Relaxed surfaces of Ba2Fe2OSe2F2 (I4/mmm)

Miller indices refer to the conventional cell with roughly a = 4.2 Å, c = 19.5 Å. A slab's termination, or an adsorbate's site, needn't be the most stable one. Unless it was free, the lattice is the bulk crystal's, which may come from another functional.

A (217) slab (32 Ba, 32 F, 32 Fe, 16 O and 32 Se atoms), relaxed in r2SCAN:
144
Lattice="14.5104 0 0 3.7012 15.222 0 0 0 29.8073" pbc="T T F"
O 17.935 14.541 8.409
F 14.34 11.417 8.917
F 5.121 3.757 9
Fe 5.021 13.873 9.024
Se 2.656 0.895 9.298
Ba 11.786 11.693 9.311
Ba 2.562 4.092 9.377
Se 7.234 9.425 9.416
Fe 14.523 0.877 9.487
Se 12.506 2.272 9.503
Se 11.973 8.466 9.45
Ba 15.679 13.645 9.49
Ba 6.414 5.951 9.645
F 13.094 13.824 9.703
F 3.928 6.196 9.778
O 6.322 12.795 9.827
Fe 9.507 8.879 10.066
Fe 7.728 11.668 10.323
F 8.2 1.418 10.527
Ba 14.932 9.499 10.516
Ba 5.677 1.748 10.582
Se 14.829 6.16 10.639
F 2.926 9.056 10.555
Se 9.494 13.601 10.742
Fe 13.673 3.956 10.768
F 7.122 3.989 11.126
F 16.369 11.69 11.079
Ba 9.69 3.394 11.18
Se 9.655 6.632 11.195
Ba 4.421 11.063 11.189
Fe 6.874 14.161 11.213
O 0.699 2.856 11.316
Fe 12.376 6.578 11.259
O 9.899 10.278 11.277
Se 4.152 14.489 11.5
Fe 1.934 1.425 11.769
F 15.097 14.266 11.95
F 5.957 6.605 12.01
Fe 11.372 9.15 11.96
Ba 12.457 14.636 12.08
Ba 3.326 7.062 12.168
Se 3.624 3.651 12.416
Se 12.764 11.305 12.422
Fe 9.92 11.706 12.62
O 3.554 0.23 12.658
F 10.2 1.518 12.829
Fe 1.017 4.022 12.823
O 12.629 7.881 12.795
Ba 7.461 8.674 12.832
F 4.867 9.125 12.842
Ba 12.787 1.12 12.87
Se 12.57 4.48 12.923
Se 7.284 12.004 12.897
Fe 14.115 6.589 13.215
Fe 8.782 14.251 13.384
F 9.046 4.112 13.613
F 3.7 11.71 13.641
Ba 15.666 12.27 13.612
Ba 6.486 4.619 13.697
Se 15.632 8.882 13.833
Se 6.548 1.252 13.853
O 15.701 5.494 14.039
O 10.285 13.082 14.092
Fe 3.876 1.587 14.154
Fe 13.021 9.265 14.28
Se 1.219 2.011 14.487
Ba 10.387 6.299 14.482
F 7.813 6.721 14.518
Se 10.319 9.643 14.456
Ba 5.05 13.87 14.519
F 16.959 14.338 14.522
Fe 11.735 11.849 14.813
Fe 2.775 4.179 14.994
F 12.062 1.691 15.285
Ba 9.461 2.158 15.288
F 6.697 9.308 15.29
Ba 4.123 9.729 15.325
Se 13.292 14.017 15.321
Se 4.191 6.385 15.352
Fe 16 6.763 15.528
O 4.226 2.947 15.715
Fe 10.635 14.442 15.654
O 13.32 10.535 15.768
Se 13.389 7.147 15.974
Se 7.963 14.776 15.955
Ba 8.024 11.409 16.11
Ba 13.355 3.759 16.195
F 10.811 4.319 16.166
F 5.464 11.916 16.194
Fe 5.729 1.778 16.423
Fe 14.906 9.439 16.592
Se 7.227 4.025 16.91
Se 16.451 11.549 16.885
Ba 16.234 14.908 16.937
F 9.643 6.904 16.965
Ba 7.049 7.355 16.975
O 16.392 8.147 17.013
Fe 13.493 12.007 16.985
F 4.311 14.51 16.979
O 7.255 0.576 17.149
Fe 4.591 4.322 17.188
Se 1.746 4.723 17.385
Se 10.886 12.378 17.392
Ba 11.185 8.967 17.639
Ba 2.053 1.393 17.727
Fe 3.139 6.878 17.847
F 8.554 9.424 17.798
F 13.924 1.762 17.858
Fe 12.576 14.604 18.039
Se 10.359 1.539 18.307
O 4.611 5.75 18.53
Fe 16.645 9.45 18.548
O 13.812 13.172 18.491
Fe 7.636 1.868 18.594
Ba 10.089 4.965 18.618
Se 4.855 9.397 18.612
Ba 4.821 12.634 18.627
F 12.652 4.338 18.728
F 7.389 12.04 18.681
Fe 15.348 12.072 19.039
Se 5.016 2.427 19.065
Se 14.192 9.868 19.168
Ba 8.833 14.28 19.225
Ba 14.088 6.529 19.292
F 11.585 6.972 19.253
F 6.31 14.611 19.28
Fe 6.782 4.36 19.484
Fe 5.004 7.149 19.741
O 8.189 3.233 19.98
F 10.582 9.832 20.029
F 1.417 2.204 20.104
Ba 8.096 10.078 20.162
Ba 13.342 2.383 20.317
Se 16.515 13.756 20.304
Fe 14.498 15.152 20.321
Se 7.276 6.603 20.391
Se 2.538 7.562 20.357
Ba 11.948 11.936 20.431
Ba 2.725 4.336 20.496
Se 11.854 15.133 20.51
Fe 9.49 2.155 20.783
F 9.389 12.272 20.808
F 14.68 4.611 20.891
O 11.086 1.487 21.398

A (105) slab (16 Ba, 16 F, 16 Fe, 8 O and 16 Se atoms), relaxed in r2SCAN:
72
Lattice="8.3492 0 0 2.0873 14.3595 0 0 0 27.2693" pbc="T T F"
F 2.076 9.343 8.483
F 6.257 9.36 8.49
Fe 8.193 1.365 8.74
Se 6.217 0.111 8.87
Se 2.029 0.456 8.906
Ba 2.071 11.901 8.92
Ba 6.26 11.904 8.883
Fe 2.449 2.95 9.646
Fe 6.175 3.043 9.648
O 8.097 2.986 9.595
Se 2.083 5.546 9.579
Se 6.245 5.677 9.611
Ba 4.16 8.173 9.612
Ba 8.348 8.159 9.629
O 4.296 2.986 9.815
F 8.332 10.849 9.886
F 4.178 10.882 9.876
Fe 8.366 4.533 10.858
Fe 4.225 4.627 10.96
F 6.258 12.428 11.314
F 2.084 12.401 11.373
Ba 4.211 0.741 11.702
Ba 8.322 0.671 11.881
Se 2.04 3.274 12.207
Fe 2.074 6.023 12.237
Fe 6.316 6.011 12.236
Se 2.095 8.708 12.229
Se 6.251 8.704 12.25
Se 6.296 3.326 12.285
O 8.372 6.013 12.336
O 4.144 6.001 12.388
Ba 4.179 11.294 12.571
Ba 8.341 11.296 12.595
F 4.207 13.961 12.811
F 8.32 13.937 12.917
Fe 4.164 7.58 13.64
Fe 8.36 7.59 13.629
F 4.203 1.234 14.352
F 8.317 1.21 14.459
Ba 4.183 3.875 14.675
Ba 8.345 3.877 14.698
O 4.152 9.157 14.933
O 8.379 9.169 14.882
Se 2.08 6.462 15.041
Se 6.273 6.467 15.02
Fe 2.1 9.148 15.032
Fe 6.208 9.16 15.033
Se 6.228 11.845 14.984
Se 2.135 11.897 15.063
Ba 2.115 0.14 15.389
Ba 6.225 0.07 15.568
F 2.091 2.769 15.896
F 6.266 2.742 15.956
Fe 8.298 10.543 16.309
Fe 4.158 10.637 16.411
F 4.192 4.322 17.383
F 8.346 4.289 17.394
O 8.228 12.185 17.455
Ba 4.176 7.012 17.64
Fe 6.349 12.128 17.621
Fe 10.075 12.221 17.623
Ba 8.364 6.997 17.657
Se 6.279 9.494 17.658
Se 2.092 9.624 17.691
O 4.427 12.185 17.674
Ba 2.104 3.27 18.349
Se 0.059 0.355 18.363
Se 4.22 0.7 18.4
Ba 6.264 3.267 18.387
Fe 4.331 13.805 18.529
F 2.099 5.828 18.786
F 6.267 5.811 18.779

A (217) slab (32 Ba, 32 F, 32 Fe, 16 O and 32 Se atoms), relaxed in r2SCAN:
144
Lattice="14.5104 0 0 3.7012 15.222 0 0 0 28.2509" pbc="T T F"
Se 14.559 6.379 7.666
F 2.711 9.055 8.125
F 8.136 1.405 8.189
Ba 14.67 9.488 8.478
Ba 5.559 1.767 8.608
Se 9.453 13.811 8.586
Se 10.221 6.866 8.666
Se 4.771 14.591 8.715
Ba 9.441 3.571 8.816
Fe 14.211 4.344 8.762
Ba 4.034 11.254 8.818
F 6.963 3.853 8.973
F 16.061 11.524 8.953
Fe 12.57 6.47 9.133
O 15.038 2.725 9.268
O 9.524 10.122 9.292
Fe 7.132 13.964 9.283
Ba 3.327 7.05 9.65
Fe 10.971 9.052 9.728
Fe 1.911 1.474 9.756
F 5.827 6.677 9.762
F 14.993 14.284 9.782
Ba 12.469 14.648 9.756
Se 12.49 11.334 10.013
Se 3.506 3.785 10.212
Ba 7.494 8.701 10.246
F 4.756 9.224 10.231
Fe 9.66 11.755 10.2
Ba 12.889 1.005 10.349
F 10.252 1.627 10.277
O 3.608 0.526 10.361
O 12.789 8.031 10.362
Se 12.502 4.349 10.499
Se 6.986 11.914 10.55
Fe 1 3.985 10.745
F 8.969 4.179 11.22
F 3.5 11.83 11.217
Fe 8.889 14.362 11.206
Fe 14.085 6.845 11.259
Ba 6.392 4.705 11.355
Ba 15.414 12.28 11.384
Se 15.719 8.871 11.499
Se 6.637 1.252 11.638
O 15.478 5.586 11.778
Fe 12.841 9.467 11.791
Fe 3.966 1.621 11.945
O 10.136 12.986 11.897
F 7.842 6.771 12.025
Ba 10.377 6.276 12.093
Ba 4.977 13.902 12.117
F 16.918 14.352 12.094
Se 1.284 2.015 12.344
Se 10.321 9.546 12.271
Fe 11.66 11.803 12.489
F 12.119 1.668 12.802
Ba 9.548 2.172 12.842
Fe 2.931 4.122 12.828
F 6.698 9.292 12.769
Ba 4.148 9.836 12.758
Se 4.131 6.44 13.096
Se 13.197 14.043 13.089
Fe 16.027 6.64 13.335
O 13.386 10.635 13.302
O 4.367 2.959 13.45
Fe 10.587 14.378 13.449
Se 7.893 14.797 13.64
F 10.858 4.28 13.687
Se 13.232 7.138 13.657
Ba 8.044 11.439 13.657
F 5.444 11.881 13.705
Ba 13.393 3.755 13.766
Fe 14.734 9.324 13.984
Fe 5.781 1.809 14.267
Ba 7.122 7.379 14.484
F 4.262 14.474 14.546
Se 7.283 3.996 14.594
F 9.658 6.854 14.564
Se 16.324 11.559 14.611
Ba 16.172 14.916 14.594
O 16.149 8.175 14.801
Fe 13.63 11.977 14.801
O 7.129 0.498 14.949
Fe 4.488 4.494 14.916
Se 1.874 4.694 15.155
Se 11.019 12.312 15.162
Fe 3.074 7.011 15.423
Ba 10.968 8.962 15.409
F 8.397 9.466 15.449
Ba 1.857 1.298 15.493
F 13.817 1.841 15.482
Fe 12.556 14.553 15.762
Se 4.721 9.118 15.907
Se 10.195 1.587 15.98
Ba 4.73 12.454 16.134
F 12.674 4.362 16.226
Ba 10.138 4.857 16.158
F 7.298 12.004 16.157
Fe 16.549 9.512 16.306
O 14.081 13.37 16.354
Fe 7.675 1.666 16.46
O 5.038 5.548 16.473
Se 13.878 9.882 16.613
Se 4.796 2.263 16.752
Ba 14.124 6.429 16.896
Ba 8.803 14.076 16.867
Fe 6.43 4.288 16.992
F 11.546 6.955 17.031
Fe 15.327 11.993 17.045
F 6.207 14.525 17.034
Fe 5.005 7.149 17.505
Se 17.23 14.442 17.701
Se 8.013 6.784 17.752
O 7.727 3.103 17.889
Ba 7.626 10.129 17.902
O 16.907 10.608 17.89
F 1.249 1.909 18.02
Ba 13.022 2.432 18.005
Se 2.499 7.349 18.039
F 10.263 9.507 17.974
Fe 14.556 14.6 18.051
Se 11.727 15.022 18.238
Fe 9.544 2.082 18.523
F 14.688 4.456 18.489
Fe 4.094 9.659 18.495
Ba 11.748 11.707 18.495
F 9.223 12.071 18.469
Ba 2.678 4.084 18.601
O 10.992 1.011 18.959
O 5.478 8.409 18.983
Fe 17.084 12.392 18.968
Fe 7.945 4.664 19.118
F 13.553 7.28 19.278
F 8.156 14.831 19.298
Ba 11.075 7.563 19.435
Ba 5.672 15.102 19.433
Fe 6.304 6.789 19.489
Se 4.935 11.765 19.536
Se 10.294 4.268 19.585
Ba 14.957 9.367 19.643
Se 14.763 12.545 19.665
Ba 5.846 1.646 19.773
F 3.294 2.079 20.126
F 12.379 9.729 20.062
Se 5.957 4.754 20.585

A (103) slab (16 Ba, 16 F, 16 Fe, 8 O and 16 Se atoms), relaxed in r2SCAN with the first 28 atoms held:
72
Lattice="8.3492 0 0 2.0873 11.6827 0 0 0 29.0695" pbc="T T F"
F 4.175 0.807 12.305
F 8.349 0.807 12.305
Se 4.175 4.617 12.252
Se 8.349 4.617 12.252
Ba 2.087 2.148 13.157
Ba 6.262 2.148 13.157
Fe 2.087 6.089 13.186
Fe 6.262 6.089 13.186
Ba 2.087 10.029 13.216
Ba 6.262 10.029 13.216
Se 4.175 7.561 14.121
Se 8.349 7.561 14.121
F 4.175 11.371 14.068
F 8.349 11.371 14.068
O 2.087 4.97 14.949
Fe 4.175 4.97 14.949
O 6.262 4.97 14.949
Fe 8.349 4.97 14.949
Se 4.175 2.379 15.776
Se 8.349 2.379 15.776
F 2.087 10.252 15.83
F 6.262 10.252 15.83
Fe 2.087 3.851 16.711
Fe 6.262 3.851 16.711
Ba 2.087 7.792 16.74
Ba 6.262 7.792 16.74
Ba 4.175 11.593 16.681
Ba 8.349 11.593 16.681
O 6.075 10.284 7.932
O 2.57 10.194 8.056
Fe 4.338 9.695 8.262
Se 8.445 7.002 8.371
Fe 7.408 9.134 8.377
F 8.353 3.242 8.761
F 4.184 3.265 8.767
Se 4.103 7.157 8.809
Fe 1.775 8.818 8.949
Ba 8.388 0.744 9.609
Ba 4.17 0.775 9.632
Ba 2.088 4.577 9.561
Ba 6.274 4.585 9.567
Fe 5.941 8.282 10.123
F 2.089 2.027 10.431
F 6.28 2.007 10.413
Se 8.354 9.934 10.537
Se 4.207 9.949 10.813
Fe 8.444 7.222 11.417
Fe 3.866 7.267 11.416
O 6.441 7.105 11.491
O 1.974 7.162 11.519
F 4.18 9.102 17.641
F 8.344 9.104 17.64
Se 4.175 5.318 17.69
Se 8.348 5.345 17.687
O 2.048 2.689 18.336
O 6.301 2.687 18.334
Fe 4.175 2.686 18.514
Fe 8.349 2.752 18.466
Se 8.35 0.022 19.407
Se 4.175 0.062 19.408
F 2.086 7.957 19.436
F 6.262 7.975 19.439
Fe 2.161 1.777 20.045
Fe 6.184 1.776 20.044
Ba 4.166 9.228 20.165
Ba 8.357 9.235 20.163
Ba 2.078 5.464 20.411
Ba 6.27 5.473 20.411
Se 4.175 3.031 21.106
Se 8.345 3.007 21.057
F 4.172 6.887 21.213
F 8.351 6.898 21.22

A (103) slab (24 Ba, 24 F, 24 Fe, 12 O and 24 Se atoms), relaxed in r2SCAN with the first 28 atoms held:
108
Lattice="8.3492 0 0 2.0873 11.6827 0 0 0 36.1181" pbc="T T F"
Se 4.175 2.379 15.776
Se 8.349 2.379 15.776
F 2.087 10.252 15.83
F 6.262 10.252 15.83
Fe 2.087 3.851 16.711
Fe 6.262 3.851 16.711
Ba 2.087 7.792 16.74
Ba 6.262 7.792 16.74
Ba 4.175 11.593 16.681
Ba 8.349 11.593 16.681
Se 4.175 5.323 17.645
Se 8.349 5.323 17.645
F 4.175 9.133 17.592
F 8.349 9.133 17.592
O 2.087 2.732 18.473
Fe 4.175 2.732 18.473
O 6.262 2.732 18.473
Fe 8.349 2.732 18.473
Se 4.175 0.142 19.301
Se 8.349 0.142 19.301
F 2.087 8.014 19.354
F 6.262 8.014 19.354
Fe 2.087 1.614 20.235
Fe 6.262 1.614 20.235
Ba 4.175 9.356 20.205
Ba 8.349 9.356 20.205
Ba 2.087 5.554 20.265
Ba 6.262 5.554 20.265
O 6.054 10.249 7.942
O 2.554 10.204 8.049
Se 8.478 6.991 8.198
Fe 4.313 9.692 8.294
Fe 7.361 9.064 8.374
F 4.193 3.296 8.715
F 8.352 3.262 8.713
Se 4.069 7.183 8.861
Fe 1.71 8.813 8.869
Ba 8.383 0.752 9.546
Ba 2.086 4.587 9.51
Ba 6.284 4.624 9.517
Ba 4.184 0.783 9.56
Fe 5.924 8.305 10.186
F 6.282 2.035 10.346
F 2.098 2.03 10.359
Se 8.345 9.879 10.534
Se 4.227 9.987 10.85
Fe 3.808 7.279 11.442
O 6.488 7.047 11.456
Fe 8.447 7.221 11.529
O 1.952 7.128 11.619
F 8.341 0.822 12.169
F 4.218 0.868 12.188
Se 4.164 4.636 12.19
Se 8.371 4.558 12.229
Ba 2.095 2.149 13.08
Ba 6.277 2.205 13.085
Fe 6.242 6.072 13.148
Ba 2.073 10.051 13.23
Fe 2.068 6 13.303
Ba 6.297 10.109 13.269
Se 4.192 7.557 14.094
F 4.17 11.414 14.077
F 8.374 11.444 14.055
Se 8.327 7.553 14.188
O 6.257 4.943 14.925
Fe 4.211 4.961 14.939
O 2.081 4.941 14.978
Fe 8.315 4.949 14.961
F 4.175 6.888 21.13
F 8.349 6.887 21.131
Se 4.175 3.09 21.165
Se 8.349 3.079 21.167
O 2.096 0.527 22
Fe 4.174 0.505 21.988
O 6.253 0.527 21.999
Fe 8.349 0.491 22.004
Se 2.088 9.588 22.76
Se 6.261 9.589 22.799
F 2.087 5.732 22.894
F 6.262 5.741 22.906
Fe 4.174 11.059 23.696
Fe 8.349 11.059 23.695
Ba 2.091 3.247 23.767
Ba 6.258 3.247 23.764
Ba 4.166 7.106 23.755
Ba 8.358 7.107 23.755
Se 4.175 0.815 24.735
Se 8.348 0.842 24.723
F 4.179 4.585 24.676
F 8.345 4.583 24.67
O 4.124 9.87 25.333
O 8.4 9.868 25.331
Fe 2.087 9.949 25.478
Fe 6.262 9.886 25.522
Se 6.263 7.257 26.445
F 2.087 3.45 26.469
F 6.262 3.468 26.471
Se 2.088 7.211 26.451
Fe 4.245 8.979 27.055
Fe 8.272 8.978 27.053
Ba 4.167 4.727 27.19
Ba 8.356 4.733 27.183
Ba 2.077 0.976 27.457
Ba 6.269 0.985 27.456
Se 2.082 10.203 28.072
Se 6.262 10.228 28.116
F 4.171 2.395 28.259
F 8.35 2.406 28.262

A (114) slab (24 Ba, 24 F, 24 Fe, 12 O and 24 Se atoms), relaxed in r2SCAN:
108
Lattice="11.8076 0 0 -2.9519 11.4947 0 0 0 30.9968" pbc="T T F"
O 0.01 0.63 8.296
Se 3.287 1.118 8.608
Se 8.531 1.109 8.612
Ba -0.026 7.472 8.848
Ba 5.931 7.502 8.861
F 1.375 5.367 9.038
F 10.413 5.358 9.036
F 4.538 5.385 9.064
F 7.292 5.376 9.062
Fe -1.63 11.267 9.207
Fe 7.551 11.269 9.202
Ba -0.003 3.15 9.307
Ba 5.909 3.219 9.401
Se 2.949 8.781 9.398
Se 8.859 8.851 9.434
Fe 1.372 10.776 9.703
Fe 4.536 10.774 9.712
O 0.027 9.86 10.646
O 5.872 9.851 10.659
Ba 2.941 5.699 11.056
Ba 8.868 5.713 11.067
Se 5.904 0.048 11.498
Se -0.002 0.087 11.481
F 1.474 3.534 11.461
F 10.331 3.538 11.465
F 4.435 3.561 11.514
F 7.377 3.565 11.518
Fe -1.532 9.304 11.739
Fe 7.437 9.303 11.746
Fe 1.471 9.193 11.894
Fe 4.432 9.189 11.906
Ba 2.955 1.454 12.086
Ba 8.854 1.457 12.094
Se -0.007 6.976 12.088
Se 5.911 6.971 12.09
O 2.949 8.469 13.018
O 8.856 8.508 12.979
Ba -0.002 4.068 13.635
Ba 5.907 4.097 13.684
Se -0.004 9.982 13.956
Se 5.907 9.973 13.973
F 1.475 1.982 14.177
F 4.435 1.982 14.178
F 7.376 1.983 14.187
F 10.331 1.984 14.186
Fe -1.479 7.732 14.243
Fe 7.38 7.727 14.246
Fe 1.443 7.704 14.285
Fe 4.466 7.698 14.29
Se 2.943 5.468 14.545
Se 8.865 5.471 14.546
Ba 8.854 11.341 14.731
Ba 2.953 11.345 14.751
O 5.92 6.929 15.495
O -0.016 6.964 15.502
Ba 2.95 2.547 16.246
Ba 8.858 2.552 16.265
Se 2.96 8.424 16.452
Se 8.846 8.421 16.451
Fe 1.438 6.194 16.707
Fe 4.461 6.188 16.712
F 1.48 0.415 16.81
F 4.421 0.416 16.819
F 7.381 0.416 16.82
F 10.332 0.414 16.81
Fe -1.476 6.165 16.751
Fe 7.383 6.16 16.754
Se -0.003 3.92 17.024
Se 5.908 3.91 17.041
Ba -0.003 9.796 17.313
Ba 5.906 9.825 17.361
O 2.955 5.424 17.979
O 8.855 5.385 18.017
Ba 0.002 0.941 18.903
Ba 5.901 0.944 18.911
Se -0.007 6.921 18.906
Se 5.91 6.916 18.909
Fe 1.472 4.704 19.091
Fe 4.433 4.7 19.103
Fe 7.435 4.588 19.257
Fe 10.274 4.589 19.251
Se 2.952 2.35 19.499
Se 8.858 2.311 19.516
F -1.473 10.328 19.479
F 1.469 10.332 19.482
F 4.429 10.359 19.536
F 7.38 10.354 19.532
Ba 2.963 8.194 19.941
Ba 8.844 8.18 19.929
O 0.032 4.042 20.338
O 5.877 4.033 20.351
Fe 1.368 3.119 21.285
Fe 4.532 3.117 21.294
Se 8.852 5.041 21.563
Se 2.955 5.112 21.599
Ba -0.005 10.673 21.596
Ba 5.907 10.742 21.69
Fe 7.534 2.626 21.79
Fe 10.16 2.624 21.795
F -1.388 8.516 21.935
F 1.366 8.507 21.933
F 4.529 8.526 21.959
F 7.299 8.535 21.96
Ba -0.028 6.391 22.136
Ba 5.93 6.421 22.149
Se 0.324 1.289 22.385
Se 5.568 1.28 22.389
O 8.845 1.768 22.701

A (118) slab (24 Ba, 24 F, 24 Fe, 12 O and 24 Se atoms), relaxed in r2SCAN:
108
Lattice="11.8076 0 0 2.9519 15.3849 0 0 0 27.1542" pbc="T T F"
Ba 2.985 4.893 8.476
Ba 8.824 4.942 8.475
O 11.813 0.162 8.613
F 1.552 6.882 8.693
F 4.374 6.9 8.718
F 10.244 6.936 8.71
F 7.447 6.954 8.736
Se 2.95 12.238 8.706
Se 8.849 12.417 8.664
Se 3.24 0.971 8.95
Se 8.571 0.956 8.946
Ba 2.951 9.094 9.222
Ba 8.855 9.149 9.232
Fe 4.325 14.472 9.206
Fe 13.396 14.467 9.19
Fe 7.292 14.237 9.432
Fe 10.417 14.222 9.422
O 5.873 13.278 10.245
O 11.835 13.267 10.24
Ba 11.804 2.075 10.318
F 1.452 4.369 10.34
F 10.345 4.38 10.337
F 4.463 4.421 10.407
F 7.356 4.43 10.401
Se 5.905 9.918 10.399
Se 11.804 9.897 10.413
Ba 5.908 2.18 10.463
Ba 11.809 6.636 10.809
Ba 5.903 6.69 10.87
Fe 4.384 12.098 10.881
Fe 13.328 12.096 10.883
Fe 7.374 12.039 10.961
Fe 10.336 12.032 10.965
Se 2.958 14.272 11.548
Se 8.851 14.331 11.466
O 8.855 10.895 11.818
O 2.951 10.883 11.855
Se 2.938 7.541 12.135
Se 8.869 7.547 12.143
F 1.477 2.078 12.446
Ba 11.823 15.279 12.432
F 4.418 2.088 12.525
F 7.393 2.096 12.542
F 10.328 2.087 12.462
Ba 5.89 15.282 12.486
Ba 8.873 4.247 12.687
Ba 2.934 4.253 12.685
Fe 4.444 9.78 12.694
Fe 7.339 9.758 12.702
Fe 10.374 9.759 12.707
Fe 13.264 9.781 12.699
Se 5.916 11.947 13.301
Se 11.795 11.96 13.295
O 5.896 8.574 13.552
O 11.815 8.602 13.602
Se 5.916 5.216 13.859
Se 11.796 5.229 13.853
Fe 7.337 7.418 14.448
Fe 1.46 7.396 14.46
Fe 4.448 7.396 14.455
Fe 10.372 7.419 14.452
Ba 2.97 12.924 14.469
Ba 8.838 12.93 14.468
F 10.318 15.08 14.612
F 13.294 15.089 14.629
Ba 5.889 1.897 14.723
Ba 11.821 1.894 14.668
F 4.427 15.099 14.708
F 7.383 15.09 14.693
Se 2.966 9.635 15.019
Se 8.842 9.63 15.011
O 2.953 6.293 15.3
O 8.857 6.281 15.336
Se 2.946 2.905 15.607
Se 8.86 2.845 15.689
Fe 7.375 5.144 16.189
Fe 10.337 5.138 16.193
Fe 1.52 5.078 16.274
Fe 4.383 5.081 16.271
Ba 5.903 10.54 16.345
Ba 11.809 10.487 16.284
Se 5.907 7.279 16.741
F 13.248 12.756 16.748
Ba 11.803 14.997 16.691
Se 11.806 7.258 16.755
F 10.355 12.746 16.753
F 4.452 12.808 16.814
F 7.366 12.797 16.817
Ba 5.907 15.101 16.836
O 5.876 3.91 16.914
O 11.838 3.898 16.91
Fe 10.419 2.94 17.723
Fe 7.295 2.955 17.733
Fe 1.579 2.704 17.949
Ba 8.856 8.028 17.922
Ba 2.953 8.082 17.932
Fe 4.316 2.71 17.964
Se 6.188 0.836 18.208
Se 11.519 0.821 18.204
Se 2.953 4.939 18.448
F 7.467 10.24 18.445
F 10.264 10.223 18.419
F 13.337 10.276 18.436
O 2.946 1.629 18.541
Se 8.862 4.759 18.49
F 4.352 10.294 18.462
Ba 8.887 12.235 18.679
Ba 2.919 12.284 18.678

A (101) slab (16 Ba, 16 F, 16 Fe, 8 O and 16 Se atoms), relaxed in r2SCAN:
72
Lattice="8.3492 0 0 2.0873 10.0812 0 0 0 32.1366" pbc="T T F"
Se 4.158 8.279 8.151
Se 8.383 8.496 8.221
Fe 6.208 9.281 8.601
F 6.286 4.232 8.805
F 2.1 4.292 8.793
Ba 4.17 2.918 9.292
Ba 8.391 2.904 9.29
Fe 4.066 9.854 10.012
O 3.895 0.301 10.071
Fe 8.803 9.871 10.148
O 0.145 0.321 10.183
Ba 6.277 6.482 10.347
Ba 2.099 6.588 10.319
F 8.382 5.064 10.747
F 4.164 5.078 10.761
Se 6.245 2.101 11.676
Se 2.102 2.248 11.815
Fe 4.142 0.434 12.052
Fe 0.137 0.517 12.169
Se 8.3 8.711 12.304
Se 4.172 8.752 12.352
F 6.261 5.717 12.863
F 2.089 5.752 12.85
Ba 4.176 4.196 13.321
Ba 8.35 4.194 13.313
Fe 2.146 0.828 14.054
O 4.207 0.788 14.074
Fe 6.254 0.82 14.066
O 8.312 0.799 14.101
Ba 2.08 7.685 14.678
Ba 6.258 7.677 14.689
F 4.17 6.134 15.049
F 8.349 6.13 15.042
Se 2.088 3.004 15.694
Se 6.264 3.021 15.671
Fe 4.181 1.294 16.068
Fe 8.343 1.299 16.069
Se 4.174 9.67 16.443
Se 8.347 9.653 16.466
F 2.092 6.54 17.088
F 6.262 6.544 17.095
Ba 8.353 4.997 17.448
Ba 4.182 4.99 17.458
O 4.212 1.794 18.036
Fe 2.029 1.765 18.083
Fe 6.27 1.773 18.071
O 8.317 1.805 18.062
Ba 2.085 8.479 18.815
Ba 6.261 8.48 18.824
F 4.173 6.922 19.286
F 8.35 6.957 19.274
Se 2.09 3.922 19.785
Se 6.311 3.963 19.833
Fe 4.037 2.076 19.968
Fe 8.381 2.159 20.085
Se 2.072 0.345 20.321
Se 6.279 0.492 20.46
F 2.098 7.597 21.375
F 6.229 7.611 21.389
Ba 4.163 6.086 21.817
Ba 8.335 6.192 21.789
O 4.03 2.272 21.954
Fe 5.808 2.803 21.988
O 8.629 2.292 22.066
Fe 2.196 2.82 22.125
Ba 2.092 9.756 22.845
Ba 6.22 9.77 22.847
F 4.162 8.382 23.344
F 8.325 8.442 23.332
Fe 8.404 3.393 23.535
Se 6.228 4.179 23.915
Se 2.104 4.396 23.986

A (103) slab (16 Ba, 16 F, 16 Fe, 8 O and 16 Se atoms), relaxed in r2SCAN with the first 32 atoms held:
72
Lattice="8.3492 0 0 2.0873 11.6827 0 0 0 29.8972" pbc="T T F"
F 4.175 0.807 12.305
F 8.349 0.807 12.305
Se 4.175 4.617 12.252
Se 8.349 4.617 12.252
Ba 2.087 2.148 13.157
Ba 6.262 2.148 13.157
Fe 2.087 6.089 13.186
Fe 6.262 6.089 13.186
Ba 2.087 10.029 13.216
Ba 6.262 10.029 13.216
Se 4.175 7.561 14.121
Se 8.349 7.561 14.121
F 4.175 11.371 14.068
F 8.349 11.371 14.068
O 2.087 4.97 14.949
Fe 4.175 4.97 14.949
O 6.262 4.97 14.949
Fe 8.349 4.97 14.949
Se 4.175 2.379 15.776
Se 8.349 2.379 15.776
F 2.087 10.252 15.83
F 6.262 10.252 15.83
Fe 2.087 3.851 16.711
Fe 6.262 3.851 16.711
Ba 2.087 7.792 16.74
Ba 6.262 7.792 16.74
Ba 4.175 11.593 16.681
Ba 8.349 11.593 16.681
Se 4.175 5.323 17.645
Se 8.349 5.323 17.645
F 4.175 9.133 17.592
F 8.349 9.133 17.592
O 6.268 10.118 8.12
Se 3.955 6.912 8.595
F 4.186 3.135 8.747
Se 8.515 6.837 8.666
Fe 7.543 8.978 8.746
Fe 4.901 9.05 8.686
F 8.315 3.188 8.766
Ba 4.177 0.673 9.635
Ba 2.104 4.452 9.603
Ba 6.219 4.575 9.576
Ba 8.323 0.825 9.718
Fe 2.066 8.126 9.907
F 2.094 1.951 10.446
F 6.235 2.003 10.458
Se 3.999 10.023 10.645
Se 8.52 9.951 10.678
Fe 7.996 7.37 11.173
Fe 4.251 7.229 11.374
O 6.175 7.131 11.524
O 2.244 7.201 11.519
O 6.419 2.74 18.377
O 2.001 2.81 18.374
Fe 8.426 2.714 18.526
Fe 3.819 2.563 18.725
Se 10.268 11.603 19.241
Se 6.438 11.671 19.227
F 2.088 7.923 19.444
F 6.241 8.003 19.447
Fe 6.235 1.817 19.987
Ba 8.361 9.123 20.181
Ba 2.074 5.363 20.32
Ba 6.238 5.491 20.292
Ba 4.146 9.258 20.261
F 4.139 6.796 21.133
F 8.356 6.76 21.149
Fe 0.714 0.893 21.209
Fe 3.355 0.954 21.154
Se 4.336 3.093 21.24
Se 8.124 3.034 21.293
O 4.162 11.501 21.777
